Relaxed surfaces of CaAl2Si2 (P-3m1)

Miller indices refer to the conventional cell with roughly a = 4.1 Å, c = 7.1 Å. A slab's termination, or an adsorbate's site, needn't be the most stable one. Unless it was free, the lattice is the bulk crystal's, which may come from another functional.

A (10-11) slab with NH3 added as an adsorbate (Al12Ca6H3NSi12), relaxed in r2SCAN with the first 16 atoms held:
34
Lattice="2.0693 7.954 0 -8.2773 0 0 0 0 23.3098" pbc="T T F"
Al -6.208 1.869 6.618
Al -2.069 1.869 6.618
Si -4.139 0.612 6.908
Si 0 0.612 6.908
Ca -4.139 6.374 7.229
Ca 0 6.374 7.229
Si -6.208 4.154 7.33
Si -2.069 4.154 7.33
Al -4.139 2.99 8.205
Al 0 2.99 8.205
Al -4.139 0.234 9.428
Al 0 0.234 9.428
Si -4.139 6.966 10.15
Si 0 6.966 10.15
Ca -6.208 4.724 10.405
Ca -2.069 4.724 10.405
Si -0.002 2.478 10.649
Si -4.137 2.482 10.652
Al -6.205 1.264 11.382
Al -2.072 1.261 11.383
Al -4.161 6.457 12.615
Al 0.023 6.457 12.616
Si -6.207 5.263 13.447
Ca 0.005 3.085 13.53
Si -2.07 5.311 13.498
Ca -4.144 3.071 13.55
Si -6.227 0.886 13.893
Si -2.05 0.891 13.896
Al -2.069 7.615 14.158
Al -6.208 7.541 14.334
N -6.204 7.282 16.35
H 1.264 6.725 16.611
H -5.37 6.763 16.613
H -0.016 0.202 16.87

A (10-11) slab with NH3 added as an adsorbate (Al12Ca6H3NSi12), relaxed in r2SCAN with the first 16 atoms held:
34
Lattice="2.0693 7.954 0 -8.2773 0 0 0 0 23.3098" pbc="T T F"
Al -6.208 1.869 6.618
Al -2.069 1.869 6.618
Si -4.139 0.612 6.908
Si 0 0.612 6.908
Ca -4.139 6.374 7.229
Ca 0 6.374 7.229
Si -6.208 4.154 7.33
Si -2.069 4.154 7.33
Al -4.139 2.99 8.205
Al 0 2.99 8.205
Al -4.139 0.234 9.428
Al 0 0.234 9.428
Si -4.139 6.966 10.15
Si 0 6.966 10.15
Ca -6.208 4.724 10.405
Ca -2.069 4.724 10.405
Si -4.138 2.479 10.655
Si -0.001 2.484 10.666
Al -6.212 1.264 11.383
Al -2.065 1.262 11.385
Al -4.136 6.477 12.599
Al -0.003 6.455 12.609
Ca -4.138 3.07 13.546
Si -6.192 5.306 13.471
Si -2.086 5.295 13.468
Ca -0.001 3.08 13.676
Si -6.2 0.887 13.909
Si -2.078 0.872 13.906
Al -6.203 7.587 14.182
Al -2.074 7.572 14.189
N 0.002 3.667 16.097
H -0.815 4.248 16.258
H 0.816 4.253 16.253
H 0.007 2.928 16.791
